Relaxed point defects in Ti3WC4 (P63/mmc)

Each is one defect in a periodic cell, named by the atoms that it adds and removes. Nearby atoms may have rearranged, and its site needn't be the most stable one. Unless it was free, the lattice is the bulk crystal's, which may come from another functional.

Cu in place of one Ti atom (C56CuTi41W14, net moment 0.7 μB), relaxed in r2SCAN:
112
Lattice="6.0807 5.266 0 1.5202 -7.899 0 -1.5202 2.633 -20.2199" pbc="T T T"
Ti 0.005 -5.261 -20.202
Ti 1.526 -2.635 -20.202
Ti 0.002 -0.002 -20.209
Ti 3.044 0.002 -20.201
Ti 1.52 2.634 -20.203
Ti 4.562 2.637 -20.209
Ti 3.047 5.269 -20.209
C -0.037 -3.485 -18.994
C 1.53 -0.894 -18.952
C 4.575 -0.862 -18.952
C 0.002 1.708 -18.995
C 3.025 1.76 -18.953
C 1.568 4.414 -18.995
C 4.563 4.389 -18.961
Cu 0.007 3.512 -17.96
Ti 0.012 -1.783 -17.693
Ti 3.027 -1.778 -17.688
Ti 1.509 0.904 -17.688
Ti 4.591 0.877 -17.687
Ti 3.014 3.519 -17.696
Ti 4.584 6.168 -17.694
C 1.521 -2.642 -16.419
C 0.001 0.009 -16.438
C 3.042 0.001 -16.431
C 6.089 0.005 -16.418
C 1.512 2.64 -16.421
C 4.569 2.63 -16.438
C 3.035 5.263 -16.439
W 0.005 -3.509 -15.165
W 3.04 -3.514 -15.165
W -0.003 1.759 -15.165
W 4.561 4.389 -15.162
W 1.517 -0.86 -15.148
W 4.549 -0.888 -15.148
W 3.057 1.751 -15.148
C 1.521 -2.625 -13.884
C -0.002 0.009 -13.878
C 3.041 0.001 -13.872
C 6.076 -0.003 -13.883
C 1.527 2.631 -13.884
C 4.57 2.632 -13.878
C 3.036 5.261 -13.877
Ti 1.521 -4.387 -12.635
Ti 0 -1.754 -12.628
Ti 3.04 -1.754 -12.625
Ti 1.522 0.88 -12.626
Ti 4.562 0.878 -12.626
Ti 3.042 3.513 -12.628
Ti 4.562 6.144 -12.628
C 3.041 -3.51 -11.366
C 1.522 -0.877 -11.364
C 4.562 -0.876 -11.364
C 0.001 1.757 -11.366
C 3.041 1.757 -11.364
C 6.083 1.757 -11.366
C 4.562 4.389 -11.366
Ti 1.522 -2.632 -10.112
Ti 4.562 -2.632 -10.111
Ti 0.002 0.001 -10.111
Ti 3.042 0.001 -10.109
Ti 6.083 0.001 -10.112
Ti 1.521 2.634 -10.112
Ti 4.562 2.634 -10.111
C 1.522 -4.387 -8.85
C 0.002 -1.754 -8.85
C 3.042 -1.754 -8.85
C 6.082 -1.754 -8.85
C 3.042 3.512 -8.85
C 1.522 0.879 -8.85
C 4.562 0.879 -8.85
Ti 1.522 -6.142 -7.592
Ti 3.042 -3.509 -7.592
Ti 1.522 -0.877 -7.591
Ti 4.563 -0.876 -7.591
Ti 3.042 1.757 -7.591
Ti 6.083 1.757 -7.591
Ti 4.563 4.39 -7.591
C 3.043 -5.265 -6.336
C 1.522 -2.632 -6.336
C 4.563 -2.632 -6.337
C 0.002 0.001 -6.336
C 3.043 0.001 -6.336
C 6.083 0.002 -6.336
C 4.563 2.634 -6.336
W 1.523 -4.387 -5.057
W 3.043 -1.754 -5.057
W 6.083 -1.754 -5.057
W 1.523 0.879 -5.056
W 4.563 0.879 -5.056
W 3.043 3.512 -5.057
W 6.083 3.513 -5.057
C 3.044 -5.265 -3.773
C 1.523 -2.63 -3.775
C 4.563 -2.632 -3.776
C 0.002 0.002 -3.773
C 3.042 0.001 -3.773
C 6.084 0 -3.775
C 4.562 2.634 -3.775
Ti 1.522 -6.144 -2.512
Ti 3.045 -3.51 -2.508
Ti 1.526 -0.877 -2.512
Ti 4.563 -0.877 -2.508
Ti 3.043 1.76 -2.513
Ti 6.084 1.757 -2.515
Ti 4.564 4.391 -2.509
C 1.523 -4.386 -1.264
C 4.565 -4.383 -1.261
C 3.046 -1.758 -1.261
C 6.08 -1.754 -1.261
C 1.524 0.879 -1.252
C 4.566 0.879 -1.264
C 6.083 3.511 -1.264

Cu in place of one W atom (C56CuTi42W13), relaxed in r2SCAN:
112
Lattice="6.0807 5.266 0 1.5202 -7.899 0 -1.5202 2.633 -20.2199" pbc="T T T"
Ti 1.517 -2.638 -20.207
Ti -0.001 -0.01 -20.213
Ti 3.044 -0.004 -20.216
Ti -1.518 2.631 -20.212
Ti 4.562 2.624 -20.209
C 1.528 -0.88 -18.959
C 4.561 -0.88 -18.964
C 0 1.745 -18.959
C 3.036 1.758 -18.958
C 1.518 4.391 -18.96
C 4.557 4.375 -18.97
C 0.001 -3.518 -18.941
Ti 1.493 -4.405 -17.664
Ti 0 -1.773 -17.665
Ti 3.052 -1.751 -17.73
Ti 1.525 0.877 -17.722
Ti 4.589 0.862 -17.664
Ti 3.02 3.51 -17.735
Ti 4.564 6.117 -17.723
C 6.082 -0.049 -16.456
C 3.035 5.268 -16.477
C 1.55 -2.597 -16.428
C -0.003 -0.01 -16.445
C 3.056 0.014 -16.449
C 1.507 2.645 -16.446
C 4.531 2.665 -16.429
W 3.072 -3.498 -15.165
Cu 0.002 -3.127 -15.165
W 4.565 -0.885 -15.165
W 1.558 -0.833 -15.165
W -0.009 1.744 -15.165
W 3.01 1.772 -15.165
W 4.515 4.425 -15.165
C 1.551 -2.597 -13.902
C -0.002 -0.01 -13.885
C 3.057 0.014 -13.881
C 6.082 -0.049 -13.873
C 1.507 2.645 -13.884
C 4.531 2.664 -13.901
C 3.035 5.268 -13.853
Ti 1.493 -4.406 -12.665
Ti 0.001 -1.773 -12.665
Ti 4.589 0.862 -12.665
Ti 3.053 -1.751 -12.599
Ti 1.525 0.877 -12.608
Ti 3.02 3.509 -12.595
Ti 4.564 6.117 -12.607
C 3.038 -3.508 -11.37
C 1.528 -0.88 -11.371
C 4.561 -0.88 -11.366
C 0 1.745 -11.371
C 6.082 1.748 -11.389
C 3.036 1.758 -11.372
C 4.557 4.375 -11.36
Ti 1.517 -2.638 -10.122
Ti 4.563 -2.64 -10.104
Ti -0.001 -0.01 -10.116
Ti 3.045 -0.005 -10.114
Ti 6.083 -0.002 -10.118
Ti 1.516 2.627 -10.11
Ti 4.562 2.623 -10.121
C 1.519 -4.393 -8.857
C 0.001 -1.763 -8.856
C 1.521 0.873 -8.851
C 4.563 0.872 -8.855
C 3.039 -1.76 -8.85
C 6.081 -1.76 -8.85
C 3.039 3.504 -8.849
Ti 1.52 -6.149 -7.596
Ti 3.04 -3.514 -7.597
Ti 1.521 -0.882 -7.599
Ti 4.561 -0.882 -7.595
Ti 3.04 1.751 -7.597
Ti 6.081 1.752 -7.596
Ti 4.561 4.383 -7.595
C 3.04 -5.272 -6.336
C 1.52 -2.639 -6.337
C 4.561 -2.639 -6.335
C 0 -0.005 -6.336
C 3.04 -0.006 -6.336
C 6.081 -0.005 -6.337
C 4.561 2.627 -6.337
W 1.521 -4.394 -5.054
W 3.04 -1.761 -5.056
W 6.081 -1.76 -5.054
W 1.52 0.872 -5.054
W 4.56 0.872 -5.056
W 3.04 3.505 -5.055
W 6.081 3.505 -5.056
C 3.04 -5.272 -3.773
C 1.52 -2.639 -3.774
C 4.56 -2.639 -3.774
C 0.001 -0.005 -3.773
C 3.04 -0.006 -3.774
C 6.081 -0.005 -3.773
C 4.561 2.627 -3.775
Ti 1.52 -6.147 -2.514
Ti 3.041 -3.515 -2.511
Ti 1.52 -0.882 -2.514
Ti 4.56 -0.881 -2.513
Ti 3.04 1.752 -2.514
Ti 6.081 1.75 -2.515
Ti 4.561 4.385 -2.515
C 1.521 -4.396 -1.254
C 4.56 -4.393 -1.26
C 3.041 -1.76 -1.259
C 6.083 -1.76 -1.255
C 1.519 0.873 -1.253
C 4.56 0.871 -1.261
C 6.081 3.506 -1.26
Ti 3.036 -0.005 0
Ti 4.563 2.627 -0.006

Cu in place of one C atom (C55CuTi42W14), relaxed in r2SCAN:
112
Lattice="6.0807 5.266 0 1.5202 -7.899 0 -1.5202 2.633 -20.2199" pbc="T T T"
Ti 0.019 -0.041 -20.216
Ti 3.066 0.037 -20.216
Ti 1.475 2.637 -20.216
Cu 0 -3.511 -18.968
C 1.516 -0.877 -18.957
C 4.565 -0.876 -18.959
C 0.003 1.759 -18.957
C 3.042 1.751 -18.957
C 1.517 4.392 -18.959
C 4.559 4.384 -18.959
Ti 3.015 -1.802 -17.722
Ti 1.52 0.878 -17.73
Ti 3.093 3.512 -17.722
Ti 4.532 6.189 -17.722
Ti -0.002 -1.599 -17.58
Ti 4.425 0.799 -17.579
Ti 0.136 3.433 -17.579
C 1.519 -2.632 -16.43
C -0.001 0.02 -16.408
C 3.023 -0.011 -16.408
C 6.081 0 -16.429
C 1.538 2.624 -16.408
C 4.56 2.632 -16.43
C 3.04 5.266 -16.433
W 0 -3.511 -15.15
W 3.043 -3.503 -15.134
W 1.518 -0.882 -15.129
W 4.566 -0.884 -15.134
W -0.003 1.759 -15.129
W 3.044 1.757 -15.129
W 4.552 4.387 -15.134
C 1.522 -2.633 -13.862
C -0.003 -0.004 -13.86
C 3.044 -0.001 -13.86
C 6.079 -0.002 -13.861
C 1.518 2.637 -13.86
C 4.559 2.635 -13.862
C 3.04 5.266 -13.86
Ti 1.519 -4.387 -12.609
Ti -0.001 -1.757 -12.609
Ti 3.04 -1.753 -12.609
Ti 1.52 0.878 -12.611
Ti 4.562 0.877 -12.609
Ti 3.038 3.51 -12.609
Ti 4.562 6.142 -12.609
C 3.04 -3.51 -11.357
C 1.519 -0.878 -11.357
C 4.561 -0.878 -11.357
C 0 1.756 -11.358
C 3.041 1.755 -11.357
C 6.08 1.755 -11.358
C 4.56 4.388 -11.357
Ti 1.52 -2.633 -10.104
Ti 4.56 -2.633 -10.105
Ti 0 0 -10.105
Ti 3.04 0 -10.105
Ti 6.081 0 -10.104
Ti 1.52 2.633 -10.105
Ti 4.56 2.633 -10.105
C 1.52 -4.388 -8.852
C 0 -1.756 -8.851
C 3.04 -1.755 -8.85
C 6.081 -1.756 -8.852
C 1.52 0.878 -8.852
C 4.56 0.878 -8.851
C 3.04 3.511 -8.851
Ti 1.52 -6.144 -7.601
Ti 3.041 -3.511 -7.598
Ti 1.521 -0.878 -7.598
Ti 4.561 -0.878 -7.598
Ti 3.041 1.755 -7.6
Ti 6.081 1.756 -7.6
Ti 4.56 4.388 -7.6
C 3.041 -5.267 -6.349
C 1.521 -2.635 -6.345
C 4.562 -2.632 -6.346
C 0 0 -6.349
C 3.039 0.001 -6.346
C 6.081 0 -6.349
C 4.561 2.633 -6.348
W 1.52 -4.392 -5.072
W 3.041 -1.755 -5.067
W 6.085 -1.754 -5.072
W 1.518 0.88 -5.072
W 4.561 0.877 -5.071
W 3.041 3.51 -5.071
W 6.081 3.511 -5.071
C 3.038 -5.267 -3.796
C 1.521 -2.636 -3.791
C 4.563 -2.632 -3.791
C 0.001 0.002 -3.797
C 3.038 0.001 -3.791
C 6.083 -0.002 -3.796
C 4.561 2.633 -3.796
Ti 3.038 1.755 -2.56
Ti 6.083 1.753 -2.56
Ti 4.562 4.391 -2.56
Ti 1.52 -6.144 -2.511
Ti 3.04 -3.493 -2.539
Ti 1.537 -0.886 -2.539
Ti 4.546 -0.887 -2.539
C 1.521 -4.39 -1.275
C 4.571 -4.382 -1.29
C 3.041 -1.755 -1.282
C 6.082 -1.754 -1.275
C 1.518 0.878 -1.275
C 4.55 0.884 -1.29
C 6.081 3.498 -1.29
Ti 3.173 -5.19 -0.124
Ti 5.949 0.077 -0.124
Ti 6.08 5.113 -0.124
Ti 4.561 2.633 0.001
